Relaxed structures from a DFT study of SiH adsorbed on Mo(110) precovered with 7.1 SiCl per nm²

They can include metastable forms and reference structures, such as a clean host or a free molecule. Learned potentials proposed many of the starting structures, and made any amorphous part.

A slab (Cl8HMo64Si9), relaxed in rev-vdW-DF2 with the first 32 atoms held:
82
Lattice="10.9074 0 0 -3.6358 10.2836 0 0 0 25" pbc="T T F"
Mo 0 0 6
Mo 2.727 0 6
Mo 5.454 0 6
Mo 8.181 0 6
Mo -0.909 2.571 6
Mo 1.818 2.571 6
Mo 4.545 2.571 6
Mo 7.272 2.571 6
Mo -1.818 5.142 6
Mo 0.909 5.142 6
Mo 3.636 5.142 6
Mo 6.363 5.142 6
Mo -2.727 7.713 6
Mo 0 7.713 6
Mo 2.727 7.713 6
Mo 5.454 7.713 6
Mo 0.909 1.285 8.226
Mo 3.636 1.285 8.226
Mo 6.363 1.285 8.226
Mo 9.089 1.285 8.226
Mo 0 3.856 8.226
Mo 2.727 3.856 8.226
Mo 5.454 3.856 8.226
Mo 8.181 3.856 8.226
Mo -0.909 6.427 8.226
Mo 1.818 6.427 8.226
Mo 4.545 6.427 8.226
Mo 7.272 6.427 8.226
Mo -1.818 8.998 8.226
Mo 0.909 8.998 8.226
Mo 3.636 8.998 8.226
Mo 6.363 8.998 8.226
Mo 5.467 0.012 10.439
Mo 4.542 2.569 10.423
Mo 9.995 2.569 10.403
Mo 6.355 5.138 10.419
Mo 0.896 5.163 10.442
Mo -2.706 7.709 10.448
Mo 2.723 7.716 10.446
Mo -0.896 10.276 10.442
Mo 4.544 10.278 10.41
Mo 1.822 2.588 10.458
Mo 7.28 2.591 10.476
Mo 3.617 5.133 10.493
Mo 9.074 5.131 10.48
Mo 0.006 7.719 10.514
Mo 5.464 7.715 10.47
Mo 7.268 10.259 10.468
Mo 0.879 1.292 12.644
Mo 3.633 1.303 12.645
Mo 9.081 1.295 12.614
Mo -0.027 3.857 12.618
Mo 6.363 1.258 12.667
Mo 5.449 3.835 12.662
Mo 8.163 3.84 12.686
Mo 2.724 3.866 12.682
Mo 1.849 6.421 12.747
Mo 4.553 6.392 12.695
Mo 7.275 6.415 12.65
Mo -1.822 9.049 12.743
Mo 0.946 9.018 12.704
Mo 3.671 8.999 12.661
Mo 6.372 9.017 12.669
Mo -0.929 6.413 12.764
Si 7.961 0.221 14.505
Si 4.867 2.297 14.52
Si -0.654 2.365 14.49
Si 0.8 5.052 14.543
Si 6.184 5.237 14.515
Si 8.023 7.725 14.549
Si 2.283 0.533 14.56
Si 3.218 7.516 14.563
Si -0.07 7.818 14.604
H -0.721 2.411 15.977
Cl 6.415 5.064 16.549
Cl 7.563 8.096 16.517
Cl 8.088 0.314 16.559
Cl 1.966 0.761 16.577
Cl 4.972 2.133 16.564
Cl 1.022 4.739 16.57
Cl 3.47 7.323 16.591
Cl 0.118 8.073 16.643

A slab (Cl8HMo64Si9), relaxed in rev-vdW-DF2 with the first 32 atoms held:
82
Lattice="10.9074 0 0 -3.6358 10.2836 0 0 0 25" pbc="T T F"
Mo 0 0 6
Mo 2.727 0 6
Mo 5.454 0 6
Mo 8.181 0 6
Mo -0.909 2.571 6
Mo 1.818 2.571 6
Mo 4.545 2.571 6
Mo 7.272 2.571 6
Mo -1.818 5.142 6
Mo 0.909 5.142 6
Mo 3.636 5.142 6
Mo 6.363 5.142 6
Mo -2.727 7.713 6
Mo 0 7.713 6
Mo 2.727 7.713 6
Mo 5.454 7.713 6
Mo 0.909 1.285 8.226
Mo 3.636 1.285 8.226
Mo 6.363 1.285 8.226
Mo 9.089 1.285 8.226
Mo 0 3.856 8.226
Mo 2.727 3.856 8.226
Mo 5.454 3.856 8.226
Mo 8.181 3.856 8.226
Mo -0.909 6.427 8.226
Mo 1.818 6.427 8.226
Mo 4.545 6.427 8.226
Mo 7.272 6.427 8.226
Mo -1.818 8.998 8.226
Mo 0.909 8.998 8.226
Mo 3.636 8.998 8.226
Mo 6.363 8.998 8.226
Mo -0.895 2.561 10.378
Mo 6.364 5.141 10.415
Mo 0.919 5.161 10.442
Mo 2.708 7.726 10.444
Mo 4.53 10.268 10.441
Mo 5.456 0.03 10.47
Mo 1.841 2.582 10.455
Mo 4.544 2.566 10.452
Mo 7.282 2.581 10.459
Mo 9.084 5.129 10.459
Mo 3.638 5.154 10.487
Mo -2.723 7.715 10.452
Mo -0.028 7.7 10.47
Mo 5.443 7.706 10.486
Mo -0.893 10.272 10.478
Mo 7.269 10.258 10.456
Mo 0.886 1.302 12.624
Mo 9.075 1.302 12.598
Mo 8.217 3.83 12.624
Mo -0.02 3.864 12.598
Mo 5.469 3.87 12.643
Mo 7.264 6.407 12.642
Mo 6.376 1.315 12.724
Mo 2.73 3.872 12.705
Mo -0.933 6.405 12.724
Mo 1.868 6.414 12.665
Mo 4.523 6.442 12.673
Mo 0.948 8.971 12.674
Mo 3.665 8.954 12.664
Mo 6.349 8.99 12.705
Mo 3.617 1.293 12.776
Mo -1.831 9.013 12.777
Si -0.624 2.369 14.471
Si 6.709 4.897 14.495
Si 0.974 4.986 14.523
Si 4.717 10.271 14.523
Si 2.069 0.467 14.61
Si 4.405 2.821 14.564
Si 0.231 7.632 14.568
Si 7.898 7.759 14.563
Si 1.973 10.093 14.568
H -0.709 2.429 15.955
Cl 7.287 4.486 16.431
Cl 4.245 3.109 16.587
Cl 1.106 4.598 16.552
Cl 0.021 7.67 16.614
Cl 7.576 7.814 16.587
Cl 1.866 10.28 16.614
Cl 5.126 10.275 16.552
Cl 1.89 0.591 16.654
